Relaxed structures from a DFT study of Pd on Si's site next to interstitial H in Si (Fd-3m)

They can include metastable forms, forms that only their symmetry keeps from distorting, and reference structures, such as a clean host or a free molecule. Many lattices were held, and may come from another functional. Learned potentials proposed many of the starting structures, and made any amorphous part.

A supercell with the defect (1 H, 1 Pd and 63 Si atoms, charge -1), relaxed in r2SCAN:
65
Lattice="10.8884 0 0 0 0 10.8885 0 -10.8885 0" pbc="T T T"
Si 0.679 -10.2 0.664
Si 6.119 -10.191 0.678
Si 3.405 -7.495 0.685
Si 8.833 -7.461 0.69
Si 0.667 -4.759 0.692
Si 6.112 -4.731 0.705
Si 3.382 -2.031 0.671
Si 8.824 -2.03 0.691
Si 4.736 -8.862 2.047
Si 10.219 -8.828 2.024
Si 2.048 -6.118 2.04
Si 10.184 -3.393 2.048
Si 2.019 -0.658 2.018
Si 7.467 -6.104 2.061
Si 4.751 -3.32 2.09
Si 7.476 -0.656 2.051
Si 3.45 -10.302 3.367
Si 8.867 -10.19 3.391
Si 0.689 -7.487 3.406
Si 6.114 -7.499 3.403
Si 3.399 -4.749 3.409
Si 8.816 -4.736 3.428
Si 0.678 -2.04 3.396
Si 6.072 -1.88 3.468
Si 2.075 -8.893 4.732
Si 7.543 -8.801 4.751
Si 4.767 -6.12 4.759
Si 10.208 -6.111 4.777
Si 2.005 -3.424 4.771
Si 7.431 -3.327 4.781
Si 10.212 -0.676 4.759
Pd 4.714 -0.611 4.936
Si 0.698 -10.218 6.123
Si 6.299 -10.215 6.077
Si 3.415 -7.516 6.102
Si 8.869 -7.46 6.128
Si 0.68 -4.782 6.127
Si 6.099 -4.743 6.137
Si 3.334 -2.117 6.138
Si 8.857 -2.031 6.144
H 5.195 -1.387 6.268
Si 4.798 -8.897 7.424
Si 10.22 -8.848 7.479
Si 2.058 -6.145 7.475
Si 7.484 -6.109 7.477
Si 4.694 -3.437 7.516
Si 10.218 -3.408 7.485
Si 2.035 -0.715 7.488
Si 7.553 -0.642 7.533
Si 3.416 -10.224 8.816
Si 0.688 -7.49 8.841
Si 6.129 -7.496 8.829
Si 6.111 -2.037 8.821
Si 8.892 -10.198 8.893
Si 3.4 -4.811 8.881
Si 8.842 -4.754 8.851
Si 0.673 -2.048 8.861
Si 2.06 -8.852 10.187
Si 7.492 -8.836 10.21
Si 4.761 -6.14 10.232
Si 10.209 -6.121 10.205
Si 2.038 -3.417 10.207
Si 7.471 -3.384 10.204
Si 4.77 -0.678 10.202
Si 10.217 -0.694 10.232

A supercell with the defect (1 H, 1 Pd and 63 Si atoms, charge -1), relaxed in HSE06:
65
Lattice="10.8884 0 0 0 0 10.8885 0 -10.8885 0" pbc="T T T"
Si 0.683 -10.202 0.669
Si 6.118 -10.19 0.673
Si 3.402 -7.496 0.682
Si 8.834 -7.462 0.691
Si 0.666 -4.761 0.69
Si 6.108 -4.732 0.708
Si 3.381 -2.037 0.664
Si 8.818 -2.033 0.69
Si 4.735 -8.864 2.043
Si 10.219 -8.831 2.026
Si 2.045 -6.122 2.039
Si 10.179 -3.396 2.045
Si 2.021 -0.668 2.016
Si 7.472 -0.655 2.047
Si 7.465 -6.107 2.061
Si 4.745 -3.321 2.09
Si 3.46 -10.321 3.362
Si 8.864 -10.193 3.39
Si 0.691 -7.494 3.408
Si 6.109 -7.502 3.403
Si 3.391 -4.751 3.409
Si 8.81 -4.735 3.43
Si 0.673 -2.045 3.394
Si 6.059 -1.872 3.464
Si 2.084 -8.906 4.73
Si 7.539 -8.806 4.749
Si 4.764 -6.121 4.758
Si 10.203 -6.117 4.775
Si 1.993 -3.431 4.771
Si 7.422 -3.321 4.782
Si 10.211 -0.677 4.757
Pd 4.72 -0.602 4.957
Si 0.697 -10.221 6.123
Si 6.31 -10.221 6.098
Si 3.416 -7.522 6.1
Si 8.863 -7.465 6.128
Si 0.673 -4.79 6.128
Si 6.095 -4.742 6.135
Si 3.321 -2.114 6.124
Si 8.857 -2.032 6.144
H 5.314 -1.256 6.299
Si 4.795 -8.901 7.429
Si 10.222 -8.847 7.477
Si 2.059 -6.148 7.472
Si 7.48 -6.109 7.474
Si 4.692 -3.423 7.5
Si 10.214 -3.413 7.486
Si 2.027 -0.723 7.488
Si 7.57 -0.643 7.547
Si 3.409 -10.23 8.814
Si 0.687 -7.489 8.84
Si 6.127 -7.497 8.829
Si 6.11 -2.035 8.816
Si 8.903 -10.196 8.902
Si 3.404 -4.806 8.87
Si 8.836 -4.757 8.852
Si 0.666 -2.051 8.864
Si 2.058 -8.854 10.185
Si 7.494 -8.834 10.209
Si 4.759 -6.138 10.228
Si 10.207 -6.121 10.204
Si 2.037 -3.422 10.201
Si 7.465 -3.386 10.202
Si 4.768 -0.679 10.198
Si 10.219 -0.696 10.242

A supercell with the defect (1 H, 1 Pd and 63 Si atoms, charge -1), relaxed in PBEsol:
65
Lattice="10.8884 0 0 0 0 10.8885 0 -10.8885 0" pbc="T T T"
Si 0.69 -10.197 0.674
Si 6.113 -10.19 0.68
Si 3.399 -7.497 0.684
Si 8.828 -7.457 0.69
Si 0.665 -4.758 0.69
Si 6.112 -4.732 0.704
Si 3.378 -2.031 0.667
Si 8.813 -2.03 0.686
Si 10.213 -8.827 2.021
Si 2.044 -6.118 2.04
Si 10.172 -3.394 2.042
Si 2.03 -0.655 2.032
Si 4.724 -8.868 2.051
Si 7.465 -6.102 2.065
Si 4.747 -3.32 2.086
Si 7.469 -0.659 2.051
Si 3.476 -10.323 3.399
Si 8.861 -10.191 3.389
Si 0.687 -7.492 3.404
Si 6.102 -7.498 3.397
Si 3.393 -4.747 3.407
Si 8.816 -4.738 3.435
Si 0.667 -2.039 3.388
Si 6.064 -1.883 3.466
Si 2.075 -8.9 4.728
Si 7.539 -8.793 4.742
Si 4.762 -6.118 4.758
Si 10.209 -6.115 4.781
Si 1.987 -3.425 4.763
Si 7.424 -3.326 4.779
Si 10.206 -0.675 4.759
Pd 4.743 -0.624 4.966
Si 0.693 -10.217 6.123
Si 6.315 -10.211 6.085
Si 3.411 -7.519 6.098
Si 8.861 -7.459 6.128
Si 0.679 -4.784 6.13
Si 6.093 -4.739 6.135
Si 3.324 -2.108 6.113
Si 8.85 -2.028 6.145
H 5.331 -1.371 6.287
Si 4.793 -8.904 7.418
Si 10.214 -8.846 7.478
Si 2.062 -6.142 7.475
Si 7.478 -6.105 7.476
Si 4.682 -3.423 7.497
Si 10.214 -3.408 7.482
Si 2.032 -0.717 7.483
Si 7.566 -0.634 7.55
Si 3.413 -10.228 8.813
Si 0.684 -7.487 8.835
Si 6.127 -7.502 8.823
Si 6.103 -2.031 8.806
Si 8.909 -10.196 8.915
Si 3.409 -4.809 8.879
Si 8.838 -4.753 8.851
Si 0.673 -2.05 8.858
Si 2.057 -8.851 10.18
Si 7.489 -8.836 10.213
Si 4.763 -6.146 10.232
Si 10.206 -6.12 10.204
Si 2.037 -3.42 10.202
Si 7.46 -3.38 10.194
Si 4.768 -0.678 10.201
Si 10.231 -0.702 10.247

A supercell with the defect (1 H, 1 Pd and 63 Si atoms, charge -1), relaxed in RPBE:
65
Lattice="10.8884 0 0 0 0 10.8885 0 -10.8885 0" pbc="T T T"
Si 0.685 -10.198 0.667
Si 6.118 -10.19 0.676
Si 3.402 -7.497 0.684
Si 8.831 -7.459 0.689
Si 0.666 -4.759 0.69
Si 6.111 -4.731 0.705
Si 3.381 -2.034 0.663
Si 8.818 -2.032 0.688
Si 4.733 -8.865 2.047
Si 10.216 -8.828 2.023
Si 2.046 -6.12 2.039
Si 10.177 -3.395 2.045
Si 2.023 -0.663 2.019
Si 7.472 -0.658 2.049
Si 7.465 -6.104 2.062
Si 4.748 -3.322 2.085
Si 3.459 -10.315 3.372
Si 8.864 -10.192 3.388
Si 0.688 -7.491 3.406
Si 6.108 -7.498 3.4
Si 3.395 -4.749 3.406
Si 8.814 -4.737 3.432
Si 0.673 -2.042 3.391
Si 6.064 -1.883 3.46
Si 2.078 -8.901 4.728
Si 7.542 -8.797 4.745
Si 4.764 -6.119 4.758
Si 10.207 -6.114 4.778
Si 1.993 -3.429 4.765
Si 7.425 -3.325 4.778
Si 10.21 -0.676 4.757
Pd 4.724 -0.61 4.961
Si 0.697 -10.218 6.121
Si 6.315 -10.204 6.096
Si 3.413 -7.52 6.098
Si 8.865 -7.46 6.128
Si 0.678 -4.785 6.128
Si 6.097 -4.741 6.135
Si 3.321 -2.121 6.131
Si 8.854 -2.03 6.141
H 5.263 -1.337 6.319
Si 4.798 -8.896 7.425
Si 10.219 -8.848 7.477
Si 2.06 -6.146 7.473
Si 7.481 -6.107 7.475
Si 4.69 -3.431 7.507
Si 10.216 -3.409 7.482
Si 2.031 -0.717 7.486
Si 7.566 -0.64 7.546
Si 3.415 -10.226 8.813
Si 0.686 -7.489 8.838
Si 6.127 -7.495 8.828
Si 6.109 -2.034 8.812
Si 8.904 -10.197 8.905
Si 3.405 -4.812 8.878
Si 8.84 -4.754 8.85
Si 0.671 -2.049 8.86
Si 2.06 -8.853 10.183
Si 7.492 -8.834 10.21
Si 4.762 -6.142 10.233
Si 10.208 -6.121 10.204
Si 2.037 -3.421 10.201
Si 7.465 -3.384 10.199
Si 4.77 -0.678 10.199
Si 10.224 -0.699 10.242
